Relaxed structures: amorphous SiO2/HfO2 with an oxide layer of 50% Ho and 50% Mo

Each slab has the added oxide between SiO2 below and HfO2 above. Learned potentials melted, quenched and relaxed it. DFT then relaxed only its middle, for up to 12 steps.

A slab (Hf24Ho4Mo4O114Si24), relaxed in r2SCAN:
170
Lattice="10.5 0 0 0 10.5 0 0 0 30" pbc="T T F"
O 9.89 1.242 5.25
O 2.17 0.05 5.29
O 4.675 0.869 5.315
O 7.197 1.579 5.492
O 4.207 8.718 5.652
O 5.341 3.475 5.771
Si 0.76 0.581 5.943
Si 3.661 10.243 5.92
Si 5.706 1.906 6.035
O 4.379 6.017 6.029
O 2.787 3.875 6.132
Si 8.631 1.666 6.243
Si 4.265 4.461 6.484
Si 4.683 7.5 6.642
O 0.191 9.733 6.649
O 8.65 3.185 6.832
O 0.354 4.46 6.8
O 1.183 1.843 6.868
O 6.298 7.531 6.904
Si 1.56 3.396 7.079
O 8.454 5.859 7.207
Si 9.352 4.511 7.436
O 8.646 0.603 7.485
O 3.704 10.429 7.545
O 5.608 1.663 7.652
Si 7.62 7.162 7.791
O 8.622 8.437 7.788
Si 9.533 9.768 7.792
O 3.813 7.754 7.998
O 4.452 4.374 8.109
Si 4.726 0.668 8.575
O 2.054 3.38 8.625
O 9.582 4.357 9.032
Si 3.168 4.455 9.071
O 2.408 5.883 9.079
O 10.253 9.831 9.22
O 6.924 6.876 9.339
Si 3.093 7.324 9.327
O 5.619 10.104 9.399
O 2.01 8.425 9.646
O 3.834 1.448 9.676
Si 0.889 9.401 10.292
O 4.316 7.131 10.367
O 3.762 4.074 10.481
Si 10.147 4.245 10.609
Si 5.915 7.115 10.63
O 1.643 0.282 10.681
Si 3.067 0.907 11.014
Si 5.614 10.033 11.036
O 1.242 4.244 11.11
O 9.641 2.828 11.209
O 6.231 8.559 11.331
O 9.586 5.541 11.429
O 0.288 8.647 11.537
O 6.458 0.796 11.582
O 4.088 10.262 11.601
Si 2.693 3.771 11.658
O 5.922 6.012 11.91
O 2.783 2.183 11.995
O 5.678 3.37 12.184
Si 6.36 1.989 12.687
Si 9.43 2.159 12.685
Si 5.102 4.772 12.72
O 3.456 4.681 12.784
O 9.852 0.654 12.856
Si 9.396 6.217 12.895
O 8.522 7.588 12.901
O 7.864 2.379 13.024
Ho 10.108 9.154 13.379
O 8.342 5.175 13.707
O 0.185 6.619 13.815
O 10.022 3.158 13.879
O 5.588 1.464 13.983
Ho 6.758 7.037 14.143
O 6.084 9.003 14.147
O 1.853 9.794 14.074
O 5.501 5.153 14.26
Si 8.867 3.956 14.718
O 2.964 5.795 15.135
Hf 5.728 10.481 15.237
O 7.774 3.171 15.6
O 3.802 0.135 15.847
O 7.675 0.244 15.836
O 9.629 4.928 15.825
Ho 0.961 6.167 15.776
O 10.485 9.408 15.829
Mo 1.72 9.863 15.79
O 5.213 7.091 15.937
O 8.166 7.288 15.904
Mo 4.407 5.432 16.009
O 4.304 3.576 16.2
O 1.431 4.016 16.477
O 2.395 8.36 16.502
O 1.77 1.088 16.636
O 9.91 2.066 16.775
Hf 7.972 9.04 16.977
Hf 3.862 1.756 17.096
Hf 7.877 1.9 17.227
O 6.505 5.373 17.348
Hf 8.585 5.785 17.315
O 5.813 1.397 17.442
Mo 0.885 2.724 17.494
O 6.095 9.318 17.52
O 3.946 5.881 17.769
O 0.115 6.362 17.852
Ho 4.258 8.172 17.957
O 8.863 10.478 18.037
O 8.338 3.839 18.108
O 8.334 7.501 18.444
O 3.769 0.059 18.506
O 2.591 2.529 18.535
O 4.985 3.691 18.763
O 0.157 3.484 18.886
Mo 5.763 5.318 19.035
O 5.762 7.174 19.303
O 7.56 1.697 19.426
O 0.816 0.152 19.546
Hf 5.719 0.348 19.504
O 2.217 8.176 19.488
Hf 0.846 6.628 19.703
O 2.018 5.129 19.882
Hf 9.274 0.098 19.962
Hf 8.843 3.578 20.021
O 7.267 5.242 20.05
Hf 3.371 3.677 20.084
O 7.246 9.525 20.088
Hf 2.6 10.052 20.084
Hf 7.681 7.628 20.288
O 4.615 9.319 20.442
O 4.526 1.773 20.526
O 9.796 5.445 20.527
O 9.664 8.601 20.538
O 4.577 5.241 20.588
O 9.791 1.931 20.656
O 3.236 0.116 22.191
O 8.486 0.114 22.184
O 3.245 3.609 22.189
O 8.496 3.603 22.186
O 3.238 7.119 22.194
O 8.489 7.113 22.186
O 0.514 0.114 22.384
O 5.764 0.112 22.386
O 0.523 3.611 22.378
O 5.772 3.611 22.378
O 0.516 7.113 22.385
O 5.764 7.114 22.387
Hf 4.651 1.863 22.673
Hf 9.901 1.863 22.67
Hf 4.656 5.36 22.674
Hf 9.907 5.358 22.669
Hf 4.649 8.864 22.679
Hf 9.901 8.864 22.671
Hf 1.984 0.114 23.775
Hf 7.237 0.111 23.771
Hf 1.988 3.611 23.772
Hf 7.24 3.608 23.769
Hf 1.987 7.113 23.775
Hf 7.239 7.111 23.771
O 3.28 1.863 24.147
O 8.53 1.858 24.144
O 3.283 5.362 24.143
O 8.534 5.357 24.137
O 8.53 8.863 24.141
O 0.837 1.866 24.2
O 6.089 1.864 24.199
O 0.843 5.36 24.198
O 6.095 5.359 24.199
O 0.837 8.863 24.198
O 3.278 8.868 24.151
O 6.09 8.862 24.201

A slab (Hf24Ho4Mo4O114Si24), relaxed in r2SCAN:
170
Lattice="10.5 0 0 0 10.5 0 0 0 30" pbc="T T F"
O 2.688 8.373 5.285
O 5.634 8.903 5.325
O 8.114 7.74 5.382
O 8.917 5.226 5.617
O 0.233 7.231 5.606
O 9.83 2.774 5.83
O 7.098 3.295 6.034
O 2.514 5.866 5.955
Si 9.237 6.753 6.045
Si 4.132 8.754 5.987
O 1.936 1.716 6.105
Si 1.753 7.309 6.132
Si 7.04 8.724 6.129
O 4.581 2.198 6.295
Si 8.638 3.799 6.33
O 4.945 4.82 6.275
O 7.721 10.191 6.348
O 3.812 10.216 6.595
O 10.269 0.332 6.701
Si 0.407 1.832 6.657
Si 5.612 3.394 6.699
Si 3.354 1.25 6.806
Si 3.883 5.871 6.85
O 4.424 7.41 6.875
Si 8.854 0.055 7.461
O 9.16 6.843 7.668
O 6.888 8.104 7.651
O 1.863 7.658 7.752
O 8.757 3.938 7.957
O 0.353 2.418 8.195
O 8.46 1.379 8.311
O 5.71 3.415 8.303
O 3.043 1.366 8.375
O 3.432 5.638 8.405
Si 8.254 7.881 8.522
O 9.001 9.326 8.505
Si 9.342 2.672 8.789
Si 2.546 6.866 9.03
O 5.18 1.145 9.769
Si 5.501 2.78 9.792
Si 3.576 1.553 9.855
O 1.347 6.128 9.889
O 7.938 7.439 10.035
O 3.351 7.824 10.087
O 3.93 3.124 10.191
O 0.431 8.462 10.345
O 9.44 3.011 10.361
O 10.008 0.533 10.548
O 2.581 0.885 10.902
O 6.555 3.037 10.983
Si 0.695 7.01 11.065
Si 10.373 9.652 11.273
Si 9.714 1.856 11.463
Si 8.455 7.548 11.568
O 3.829 5.835 11.663
O 9.765 6.508 11.679
Si 3.395 7.452 11.688
O 9.033 9.025 11.936
O 1.829 7.288 12.201
Si 1.813 0.939 12.325
O 8.36 1.609 12.299
O 0.606 2.076 12.326
O 0.984 10.034 12.403
Si 6.923 2.402 12.485
O 7.376 7.161 12.672
O 4.345 8.179 12.712
O 5.758 1.364 13.048
O 4.225 3.446 12.956
Mo 4.092 5.083 13.296
O 2.938 1.045 13.476
O 7.237 3.594 13.477
O 5.586 5.748 13.922
Ho 7.909 5.499 13.969
Si 4.507 1.105 14.077
Ho 5.849 8.145 14.358
O 8.152 9.506 14.543
O 2.84 5.393 14.582
O 9.785 7.125 14.644
O 4.652 10.13 14.768
Mo 9.647 8.849 15.147
O 0.735 9.698 15.098
O 4.372 2.216 15.272
O 9.433 4.427 15.738
O 7.276 6.677 15.659
O 4.195 7.671 15.806
Ho 2.801 9.475 15.925
O 9.038 1.627 15.963
Hf 3.123 6.149 16.46
O 7.103 3.577 16.685
Mo 8.835 3.082 16.776
Ho 9.032 6.41 16.784
Hf 3.491 2.794 16.891
O 1.773 7.627 16.917
O 9.373 8.522 16.877
O 2.453 0.975 17.001
O 2.023 4.229 16.956
O 4.609 4.819 17.018
O 6.122 0.523 17.285
O 10.076 3.102 18.228
O 4.931 2.66 18.34
Hf 6.127 4.492 18.256
O 8.026 5.476 18.512
O 0.119 6.074 18.569
O 2.967 9.454 18.649
O 7.681 2.279 18.737
O 2.738 6.049 18.726
O 0.415 9.592 18.718
O 8.19 10 18.653
Mo 6.773 0.612 18.819
Hf 1.696 0.624 18.855
Hf 1.341 4.4 18.904
O 5.635 6.496 18.924
Hf 1.347 7.785 18.934
O 2.422 2.604 18.955
O 5.875 9.164 19.163
Si 6.26 7.723 19.791
O 5.285 0.837 20.125
O 0.018 1.061 20.147
Hf 4.042 2.614 20.209
Hf 9.122 2.633 20.245
O 5.167 4.327 20.174
Hf 9.181 5.905 20.175
Hf 9.465 9.765 20.21
Hf 3.999 6.016 20.318
O 10.226 7.807 20.326
Hf 4.113 9.535 20.3
O 10.44 4.271 20.431
O 7.696 7.615 20.517
O 2.784 0.693 20.65
O 2.667 4.367 20.694
O 2.604 7.808 20.656
O 7.995 0.783 20.784
O 7.924 4.253 20.776
O 5.105 7.738 20.952
O 3.798 2.537 22.364
O 9.049 2.53 22.366
O 3.804 6.03 22.364
O 9.053 6.032 22.363
O 3.803 9.528 22.366
O 9.052 9.529 22.366
O 1.273 2.53 22.561
O 6.523 2.531 22.56
O 1.279 6.033 22.555
O 6.528 6.032 22.563
O 1.276 9.531 22.561
O 6.526 9.53 22.557
Hf 7.641 0.781 22.85
Hf 2.392 4.282 22.848
Hf 7.64 4.281 22.849
Hf 2.396 7.782 22.85
Hf 2.389 0.781 22.85
Hf 7.645 7.781 22.851
Hf 5.053 2.531 23.947
Hf 10.303 2.53 23.95
Hf 5.057 6.031 23.95
Hf 10.31 6.031 23.945
Hf 5.06 9.529 23.948
Hf 10.307 9.529 23.949
O 3.763 0.787 24.319
O 9.012 0.782 24.323
O 3.76 4.284 24.324
O 9.013 4.284 24.32
O 3.768 7.78 24.324
O 9.019 7.782 24.323
O 0.953 0.78 24.377
O 6.203 0.779 24.373
O 0.954 4.281 24.371
O 6.202 4.28 24.374
O 0.96 7.779 24.372
O 6.209 7.782 24.375

A slab (Hf24Ho4Mo4O114Si24), relaxed in r2SCAN:
170
Lattice="10.5 0 0 0 10.5 0 0 0 30" pbc="T T F"
O 8.064 9.692 5.113
O 6.904 7.275 5.355
O 8.141 2.042 5.554
O 1.685 6.778 5.624
O 9.667 7.594 5.629
O 1.143 9.414 5.618
O 4.306 6.373 5.751
Si 8.178 8.204 5.818
O 1.596 1.596 5.932
O 2.412 4.269 5.992
Si 8.206 0.493 6.108
Si 0.683 7.931 6.152
O 10.346 3.455 6.307
Si 2.838 5.842 6.278
Si 5.647 7.048 6.407
Si 0.858 0.258 6.5
O 9.749 0.4 6.622
Si 1.409 3.101 6.565
Si 8.802 3.103 6.631
O 8.108 4.556 6.806
O 5.395 8.51 7.136
O 6.993 0.261 7.203
O 7.948 8.412 7.439
O 6.148 6.028 7.555
O 0.767 7.976 7.782
O 2.857 6.079 7.872
Si 6.639 9.309 7.871
O 8.52 2.298 8.028
O 1.36 10.481 8.023
Si 7.375 5.182 8.123
O 1.627 2.932 8.152
Si 0.899 9.18 8.873
O 8.4 6.091 8.988
O 6.852 3.969 9.057
Si 7.702 2.609 9.393
Si 3.135 5.762 9.435
O 6.378 9.438 9.445
O 9.894 9.352 9.501
Si 2.393 2.891 9.582
O 3.364 4.181 9.618
O 6.658 1.512 9.924
O 4.415 6.521 10.065
O 1.893 9.231 10.152
O 2.937 1.659 10.317
O 1.729 6.079 10.27
O 8.877 2.711 10.527
O 0.912 3.564 10.536
Si 6.6 0.047 10.617
Si 8.366 6.308 10.597
O 0.494 1.02 10.934
Si 9.312 9.225 11.018
Si 0.745 5.165 11.146
O 9.67 5.455 11.117
O 6.889 5.869 11.07
Si 10.301 2.421 11.196
O 8.628 7.778 11.155
O 8.079 10.275 11.265
Si 5.325 6.213 11.412
Si 1.406 10.207 11.386
O 5.364 10.456 11.656
O 0.113 9.354 12.01
O 5.375 7.627 12.241
O 4.645 5.063 12.253
O 2.646 10.401 12.398
O 10.264 2.817 12.747
O 1.189 5.022 12.7
Si 4.206 0.229 12.781
O 4.46 1.614 13.513
Ho 3.868 3.631 13.567
Si 0.658 3.795 13.7
Si 5.534 8.25 13.698
O 7.697 5.465 13.809
O 7.031 8.893 13.895
O 9.087 0.218 13.981
O 4.499 9.532 13.957
O 1.94 3.171 14.346
O 10.075 4.327 14.795
O 5.065 7.254 14.882
Mo 7.9 10.147 15.018
O 9.887 6.903 15.089
Mo 8.545 5.251 15.235
O 4.91 4.193 15.37
O 7.08 1.14 15.52
O 7.64 3.966 16.038
O 1.821 8.621 16.12
Hf 5.519 5.875 16.339
Mo 0.646 7.298 16.314
O 7.495 6.546 16.385
Ho 4.179 9.204 16.386
O 8.93 9.45 16.362
O 1.613 5.925 16.466
O 6.377 9.162 16.497
Ho 5.806 2.56 16.599
O 4.636 0.739 17.276
O 4.582 7.28 17.471
Hf 7.69 8.287 17.587
O 10.028 4.358 17.7
O 5.554 4.458 17.834
O 9.948 7.355 17.755
O 3.618 9.347 19.029
O 6.276 2.19 19.149
O 6.863 6.886 19.055
O 3.681 2.453 19.25
O 0.974 2.579 19.203
O 8.773 9.206 19.173
O 6.173 9.443 19.229
Hf 4.769 0.604 19.288
Mo 10.424 4.178 19.325
O 1.103 5.776 19.366
O 0.85 9.283 19.422
Ho 10.168 0.637 19.506
Hf 4.834 7.716 19.471
Hf 4.906 3.967 19.635
O 4.09 5.805 19.633
Hf 10.174 7.582 19.788
O 9.04 2.963 19.887
O 9.2 5.559 20.042
Hf 7.415 2.231 20.834
Hf 2.291 2.4 20.843
Hf 7.467 6.145 20.835
Hf 2.299 9.397 20.798
Hf 7.45 9.414 20.823
O 3.4 0.609 20.892
O 8.605 0.598 20.936
Hf 2.445 5.835 20.917
O 3.413 7.714 21.002
O 6.446 4.202 21.083
O 3.488 4.04 21.231
O 8.678 7.747 21.198
O 6.094 0.636 21.272
O 0.903 0.72 21.268
O 0.924 4.117 21.292
O 0.954 7.562 21.345
O 6.08 7.687 21.317
O 2.048 2.408 22.957
O 7.304 2.405 22.965
O 2.053 5.904 22.957
O 7.304 5.898 22.962
O 2.048 9.401 22.956
O 7.298 9.407 22.964
O 10.018 9.404 23.148
O 4.774 2.404 23.15
O 10.024 2.408 23.161
O 4.776 5.904 23.158
O 10.025 5.907 23.154
O 4.772 9.407 23.159
Hf 0.634 0.654 23.437
Hf 5.889 0.656 23.448
Hf 0.639 4.158 23.442
Hf 5.891 4.153 23.445
Hf 0.638 7.658 23.438
Hf 5.886 7.655 23.445
Hf 3.301 2.404 24.541
Hf 3.3 5.903 24.544
Hf 8.554 5.904 24.546
Hf 3.298 9.404 24.543
Hf 8.552 9.403 24.545
Hf 8.552 2.405 24.552
O 2.001 0.654 24.909
O 7.255 0.658 24.924
O 2.003 4.159 24.919
O 7.255 4.154 24.923
O 2.005 7.656 24.913
O 7.257 7.654 24.915
O 9.696 0.65 24.965
O 4.443 0.659 24.969
O 4.445 4.15 24.964
O 9.698 4.159 24.97
O 4.446 7.653 24.969
O 9.699 7.657 24.966

A slab (Hf24Ho4Mo4O114Si24), relaxed in r2SCAN:
170
Lattice="10.5 0 0 0 10.5 0 0 0 30" pbc="T T F"
O 3.106 8.949 5.311
O 0.48 10.253 5.34
O 5.95 8.423 5.463
O 4.925 0.256 5.792
O 8.492 9.428 5.899
O 8.967 1.576 6.041
Si 4.584 9.181 5.989
Si 1.683 9.349 6.035
O 7.892 6.78 6.138
Si 9.61 0.079 6.219
Si 7.364 8.308 6.307
O 0.907 7.991 6.428
O 6.48 2.259 6.555
O 8.209 4.13 6.731
O 10.202 5.732 6.85
Si 5.309 1.259 6.996
Si 8.014 2.541 6.963
Si 8.597 5.654 7.082
O 2.145 10.183 7.346
O 3.987 2.076 7.365
Si 0.682 6.831 7.506
O 4.511 8.769 7.583
O 10.131 0.107 7.776
O 2.105 6.207 7.878
O 7.072 8.589 7.89
Si 1.116 0.447 8.34
O 5.833 0.377 8.259
O 1.533 2.036 8.325
O 8.243 2.182 8.535
Si 5.747 9.278 8.529
Si 3.064 2.583 8.563
O 3.358 4.165 8.63
O 8.265 6.064 8.631
O 0.012 7.313 8.911
Si 2.675 5.5 9.198
Si 9.166 6.884 9.705
O 3.82 6.505 9.771
O 1.033 0.062 9.89
O 7.831 0.044 10.046
Si 8.204 1.627 9.996
O 3.537 1.783 9.961
O 5.446 8.622 9.976
O 1.636 5.236 10.409
O 8.322 8.032 10.421
O 9.695 1.79 10.57
O 7.178 2.493 10.839
Si 4.76 7.362 10.775
O 9.783 6.094 11.03
Si 0.17 0.649 11.141
Si 8.317 9.466 11.145
Si 3.732 0.972 11.367
O 5.847 6.376 11.438
Si 0.912 6.192 11.506
O 1.44 7.722 11.451
O 2.805 10.131 11.5
O 5.229 0.433 11.643
O 9.803 9.866 11.649
O 3.931 7.935 12.048
Si 2.524 8.704 12.217
O 0.898 1.39 12.35
Si 7.202 2.902 12.415
O 7.297 9.481 12.392
O 6.017 3.981 12.451
O 3.371 1.944 12.619
Si 6.245 0.133 12.866
O 8.608 3.512 12.868
Si 5.771 5.537 12.855
O 0.769 5.648 12.996
O 6.955 1.521 13.244
Ho 8.986 5.473 13.166
Si 1.972 1.929 13.428
O 1.958 8.98 13.71
O 4.528 5.626 13.823
O 7.053 6.058 13.766
O 1.708 3.432 13.989
O 5.569 10.035 14.22
O 9.902 10.385 14.365
O 1.903 0.99 14.739
Mo 1.099 4.875 15.045
Mo 0.751 9.677 15.053
O 9.9 5.577 15.183
O 6.386 3.509 15.278
O 2.225 6.039 15.474
O 0.095 8.135 15.595
Ho 5.606 5.601 15.703
O 5.552 7.784 15.668
Mo 5.898 9.451 15.968
O 6.602 0.953 16.228
O 4.124 1.897 16.275
Mo 5.779 2.484 16.538
O 0.987 3.865 16.535
Ho 2.08 1.835 16.812
Ho 8.995 7.149 16.785
O 7.547 9.115 16.753
O 0.928 10.349 16.796
O 4.47 9.842 16.894
O 4.5 4.318 17.009
O 7.53 5.616 16.98
O 6.463 3.002 18.198
O 9.49 8.508 18.511
O 2.338 3.242 18.626
O 9.623 5.927 18.561
O 2.499 0.658 18.666
O 9.484 3.386 18.66
O 2.367 5.813 18.729
O 5.916 8.47 18.727
O 2.462 8.633 18.723
O 5.977 0.475 18.826
O 9.424 0.524 18.786
Hf 7.782 4.643 18.792
Hf 4.026 4.614 18.9
Hf 0.693 4.482 19.038
O 5.865 5.569 18.98
Hf 7.705 9.741 18.988
Hf 0.715 9.789 18.957
Hf 4.227 9.708 19.073
Hf 6.049 1.904 20.227
Hf 9.413 1.97 20.205
O 4.332 3.03 20.157
Hf 5.933 7.12 20.249
Hf 2.441 7.206 20.237
Hf 9.489 7.188 20.238
Hf 2.483 1.921 20.257
O 7.662 3.097 20.389
O 0.666 8.342 20.447
O 7.758 8.324 20.423
O 0.705 3.063 20.503
O 4.2 8.296 20.534
O 0.781 0.527 20.623
O 7.839 5.796 20.572
O 4.155 0.53 20.691
O 7.719 0.533 20.688
O 0.657 5.769 20.677
O 4.091 5.811 20.702
O 2.454 1.681 22.343
O 5.955 1.681 22.346
O 9.455 1.682 22.346
O 5.955 6.929 22.349
O 9.459 6.933 22.349
O 2.456 6.933 22.352
O 2.458 4.406 22.541
O 5.957 4.402 22.543
O 9.458 4.406 22.546
O 2.458 9.654 22.544
O 5.958 9.652 22.541
O 9.457 9.654 22.543
Hf 0.706 0.269 22.827
Hf 4.209 0.267 22.826
Hf 7.709 0.269 22.829
Hf 0.708 5.521 22.834
Hf 4.208 5.52 22.831
Hf 7.708 5.518 22.831
Hf 2.458 2.931 23.928
Hf 5.957 2.93 23.932
Hf 9.457 2.931 23.932
Hf 2.456 8.183 23.936
Hf 5.957 8.182 23.933
Hf 9.457 8.182 23.933
O 0.707 1.636 24.299
O 4.207 1.635 24.297
O 7.708 1.635 24.303
O 0.706 6.887 24.307
O 4.209 6.886 24.305
O 7.708 6.886 24.302
O 0.71 4.076 24.356
O 4.207 4.077 24.356
O 7.706 4.076 24.358
O 0.706 9.33 24.356
O 4.208 9.328 24.357
O 7.705 9.327 24.357

A slab (Hf24Ho4Mo4O114Si24), relaxed in r2SCAN:
170
Lattice="10.5 0 0 0 10.5 0 0 0 30" pbc="T T F"
O 5.563 3.87 5.296
O 8.309 4.967 5.31
O 2.836 3.386 5.53
O 0.028 6.51 5.569
O 0.514 9.245 5.685
O 0.252 3.848 5.793
O 1.137 1.319 5.988
Si 7.028 4.199 5.998
Si 9.777 5.136 6.032
O 6.629 0.207 6.19
O 9.182 0.542 6.209
O 7.637 2.713 6.206
Si 4.324 3.213 6.172
O 4.456 1.588 6.301
Si 1.472 2.885 6.267
O 4.326 9.26 6.349
Si 0.607 7.782 6.4
Si 0.201 0.11 6.521
Si 5.103 0.162 6.742
Si 7.81 1.194 6.706
O 2.194 7.564 6.718
O 6.644 5.121 7.293
Si 3.623 8.075 7.289
O 4.559 6.758 7.502
O 4.365 4.037 7.595
O 9.522 5.233 7.619
O 10.154 7.907 7.723
O 1.792 2.909 7.858
Si 5.218 5.362 8.061
O 0.399 10.289 8.142
O 7.838 1.337 8.308
O 5.194 0.178 8.35
O 3.38 8.829 8.714
Si 10.381 8.952 8.955
Si 9.567 4.753 9.179
Si 1.773 3.193 9.426
O 8.351 3.707 9.483
Si 4.478 9.752 9.462
O 5.565 5.405 9.614
Si 7.84 2.172 9.671
O 0.345 3.878 9.666
O 8.999 9.41 9.697
O 2.949 4.146 10.027
O 5.617 8.763 10.023
O 9.613 6.091 10.09
O 6.307 2.32 10.226
O 0.674 8.293 10.176
O 1.989 1.838 10.288
O 3.847 0.089 10.688
O 1.719 6.206 10.716
O 8.621 1.279 10.761
Si 0.281 6.892 10.949
Si 8.801 10.186 11.127
Si 5.637 5.646 11.191
Si 2.7 5.124 11.31
Si 3.08 1.329 11.37
Si 6.234 8.504 11.481
O 6.58 6.907 11.559
Si 5.853 2.719 11.707
O 4.109 5.868 11.688
O 4.232 2.46 11.83
O 7.443 9.5 11.774
O 6.183 4.316 11.985
O 9.969 10.063 12.192
O 10.428 6.85 12.499
O 4.992 8.755 12.535
O 2.096 4.413 12.642
O 2.376 1.112 12.804
O 6.651 1.872 12.824
Ho 0.536 0.382 13.778
O 2.551 7.219 13.756
Mo 4.221 7.737 13.887
O 5.38 6.428 14.046
Ho 3.071 3.037 14.079
Ho 0.738 5.706 14.096
O 9.801 1.96 14.191
Si 6.333 1.947 14.427
O 5.192 3.106 14.526
O 9.264 4.558 14.659
O 5.926 0.482 14.934
Ho 6.761 4.905 14.855
O 7.548 2.734 15.224
Si 9.231 3.023 15.229
O 4.32 8.745 15.268
O 1.736 1.913 15.401
O 2.435 4.657 15.406
O 0.962 10.002 15.819
O 0.002 6.868 15.865
O 3.662 0.462 16.337
O 7.735 6.415 16.309
O 5.372 5.244 16.36
Mo 1.934 0.676 16.717
O 9.789 2.948 16.739
Mo 5.521 10.241 16.709
O 6.375 8.671 16.86
Mo 9.322 6.761 17.132
Hf 3.337 4.861 17.167
O 6.502 0.904 17.407
O 3.714 6.934 17.358
Hf 5.875 6.762 17.628
O 3.909 3.03 17.721
O 9.224 8.356 17.856
O 1.32 1.747 18.132
O 9.626 5.321 18.184
O 1.943 9.941 18.348
O 4.563 9.867 18.306
O 1.64 4.611 18.537
Hf 10.498 3.279 18.596
O 1.221 7.332 18.583
O 5.024 5.06 18.75
Hf 2.996 8.191 18.805
O 7.48 6.696 19.002
O 8.515 0.079 19.08
O 8.468 3.262 19.289
O 5.089 7.692 19.361
Hf 4.632 3.024 19.541
Hf 8.713 8.724 19.857
O 6.155 1.653 20.043
Hf 1.522 0.501 20.068
O 3.445 1.455 20.072
Hf 8.409 5.244 20.111
Hf 1.084 6.02 20.052
O 10.415 1.785 20.174
Hf 5.044 10.416 20.198
Hf 8.327 1.507 20.281
Hf 4.761 6.029 20.427
O 2.921 6.824 20.393
O 9.711 6.928 20.356
O 10.321 4.416 20.607
O 3.201 9.5 20.641
O 3.548 4.259 20.711
O 6.817 9.409 20.7
O 10.386 9.556 20.663
O 6.588 4.575 20.755
O 1.49 0.312 22.313
O 4.995 0.31 22.312
O 8.493 0.314 22.313
O 1.499 5.562 22.326
O 4.998 5.562 22.326
O 8.501 5.567 22.332
O 1.494 3.036 22.517
O 4.997 3.035 22.515
O 8.497 3.039 22.521
O 1.499 8.283 22.51
O 4.997 8.281 22.511
O 8.498 8.285 22.518
Hf 3.247 4.151 22.806
Hf 6.746 4.153 22.811
Hf 10.247 4.153 22.814
Hf 3.248 9.399 22.792
Hf 6.746 9.398 22.796
Hf 10.249 9.401 22.794
Hf 1.494 1.561 23.901
Hf 4.995 1.561 23.899
Hf 8.494 1.561 23.902
Hf 1.5 6.816 23.908
Hf 4.998 6.814 23.909
Hf 8.5 6.818 23.915
O 3.245 0.268 24.264
O 6.743 0.266 24.269
O 10.242 0.266 24.27
O 3.245 2.708 24.33
O 6.743 2.708 24.334
O 10.245 2.707 24.335
O 3.25 5.519 24.281
O 6.748 5.519 24.286
O 10.255 5.52 24.289
O 3.248 7.964 24.329
O 6.746 7.962 24.33
O 10.252 7.964 24.328
